Relaxed surfaces of Tl3ScIn2Se6 (I4/mcm)

Miller indices refer to the conventional cell with roughly a = 8.1 Å, c = 20.5 Å. A slab's termination, or an adsorbate's site, needn't be the most stable one. Unless it was free, the lattice is the bulk crystal's, which may come from another functional.

A (110) slab (8 In, 4 Sc, 24 Se and 12 Tl atoms), relaxed in r2SCAN+rVV10 with the first 12 atoms held:
48
Lattice="11.4405 0 0 -5.7203 10.177 0 0 0 26.3405" pbc="T T F"
Se 2.86 0 12.275
Se 8.58 3.428 12.296
Se 2.86 6.749 12.296
Tl 0 1.692 13.17
Tl 5.72 1.692 13.17
Tl 0 5.089 13.17
Tl 5.72 5.089 13.17
Tl 0 8.485 13.17
Tl 5.72 8.485 13.17
Se 2.86 3.428 14.044
Se -2.86 6.749 14.044
Se 8.58 0 14.066
Tl -0.024 1.648 7.823
Tl 5.72 5.089 7.782
Tl 0.024 8.529 7.823
Se 2.86 0 8.332
Se 8.585 3.431 8.308
Se 2.856 6.746 8.308
Se 10.526 0.064 10.322
In 2.921 1.709 10.295
In 8.496 1.752 10.29
Se 0.842 3.334 10.274
Se 4.779 3.533 10.296
Sc -2.722 5.055 10.29
Sc 2.722 5.122 10.29
Se 6.661 6.644 10.296
Se -0.842 6.843 10.274
In 2.945 8.425 10.29
In -2.921 8.468 10.295
Se 0.915 10.113 10.322
Se 4.806 0.064 16.018
In 8.641 1.709 16.046
Se -0.941 3.533 16.044
Se 0.941 6.644 16.044
In 2.8 8.468 16.046
Se -4.806 10.113 16.018
In 2.776 1.752 16.05
Se 6.562 3.334 16.067
Sc 2.998 5.055 16.051
Sc 8.442 5.122 16.051
Se 4.878 6.843 16.067
In -2.776 8.425 16.05
Se 8.58 0 18.009
Se 2.864 3.431 18.032
Se -2.864 6.746 18.032
Tl 5.696 1.648 18.517
Tl 5.744 8.529 18.517
Tl 0 5.089 18.559

A (110) slab (8 In, 4 Sc, 24 Se and 12 Tl atoms), relaxed in r2SCAN+rVV10 with the first 12 atoms held:
48
Lattice="11.4405 0 0 -5.7203 10.177 0 0 0 25.4667" pbc="T T F"
Se 2.86 0 12.275
Se 8.58 3.428 12.296
Se 2.86 6.749 12.296
Tl 0 1.692 13.17
Tl 5.72 1.692 13.17
Tl 0 5.089 13.17
Tl 5.72 5.089 13.17
Tl 0 8.485 13.17
Tl 5.72 8.485 13.17
Se 2.86 3.428 14.044
Se -2.86 6.749 14.044
Se 8.58 0 14.066
Tl 0 5.089 7.613
Tl 5.72 5.089 7.613
Tl -0.003 1.692 7.668
Tl 5.724 1.692 7.668
Tl 0.003 8.485 7.668
Tl 5.717 8.485 7.668
Se 2.86 0 8.263
Se 8.58 3.48 8.286
Se 2.86 6.697 8.286
Se 6.633 0 10.094
Se 10.527 0 10.094
Se 0.875 3.404 10.07
Se 4.845 3.404 10.07
Se -0.875 6.773 10.07
Se 6.595 6.773 10.07
In 2.86 1.691 10.348
In -2.86 8.486 10.348
In 8.58 1.761 10.374
Sc 2.86 5.097 10.358
Sc 8.58 5.08 10.358
In 2.86 8.416 10.374
Se 0.897 0 15.79
Se 4.823 0 15.79
Se -0.869 3.432 15.763
Se 6.589 3.432 15.763
Se 0.869 6.745 15.763
Se 4.851 6.745 15.763
Sc -2.86 5.099 16.036
Sc 2.86 5.078 16.036
In 2.86 1.715 16.113
In 8.58 1.733 16.055
In 2.86 8.444 16.055
In -2.86 8.462 16.113
Se 8.58 0 17.926
Se 2.86 3.433 17.963
Se -2.86 6.744 17.963

A (100) slab (12 In, 6 Sc, 36 Se and 18 Tl atoms), relaxed in r2SCAN+rVV10:
72
Lattice="8.0897 0 0 0 20.3541 0 0 0 25.7987" pbc="T T F"
Se 1.447 0 7.496
Se 6.659 3.442 7.512
Se 1.431 6.735 7.512
Se 6.643 10.177 7.496
Se 1.431 13.619 7.512
Se 6.659 16.912 7.512
In 0.02 1.728 8.794
In 8.07 8.449 8.794
In 8.07 11.905 8.794
In 0.02 18.626 8.794
Sc 0 5.089 8.863
Tl 4.045 5.089 8.905
Sc 0 15.266 8.863
Tl 4.045 15.266 8.905
Tl 4.093 1.685 8.992
Tl 3.997 8.492 8.992
Tl 3.997 11.862 8.992
Tl 4.093 18.669 8.992
Se 6.725 0 10.245
Se 1.462 3.423 10.239
Se 6.628 6.754 10.239
Se 1.365 10.177 10.245
Se 6.628 13.6 10.239
Se 1.462 16.931 10.239
Se 2.665 0 11.5
Se 5.445 3.424 11.49
Se 2.645 6.753 11.49
Se 5.424 10.177 11.5
Se 2.645 13.601 11.49
Se 5.445 16.93 11.49
Tl 0 1.696 12.899
In 4.045 1.726 12.899
Tl 0 5.089 12.899
Sc 4.045 5.089 12.899
Tl 0 8.481 12.899
In 4.045 8.451 12.899
Tl 0 11.873 12.899
In 4.045 11.903 12.899
Tl 0 15.266 12.899
Sc 4.045 15.266 12.899
In 4.045 18.628 12.899
Tl 0 18.659 12.899
Se 5.424 0 14.298
Se 2.645 3.424 14.309
Se 5.445 6.753 14.309
Se 2.665 10.177 14.298
Se 5.445 13.601 14.309
Se 2.645 16.93 14.309
Se 1.365 0 15.554
Se 6.628 3.423 15.56
Se 1.462 6.754 15.56
Se 6.725 10.177 15.554
Se 1.462 13.6 15.56
Se 6.628 16.931 15.56
Tl 3.997 1.685 16.807
Tl 4.093 8.492 16.807
Tl 4.093 11.862 16.807
Tl 3.997 18.669 16.807
Sc 0 5.089 16.936
Tl 4.045 5.089 16.893
Sc 0 15.266 16.936
Tl 4.045 15.266 16.893
In 8.07 1.728 17.005
In 0.02 8.449 17.005
In 0.02 11.905 17.005
In 8.07 18.626 17.005
Se 6.643 0 18.302
Se 1.431 3.442 18.287
Se 6.659 6.735 18.287
Se 1.447 10.177 18.302
Se 6.659 13.619 18.287
Se 1.431 16.912 18.287
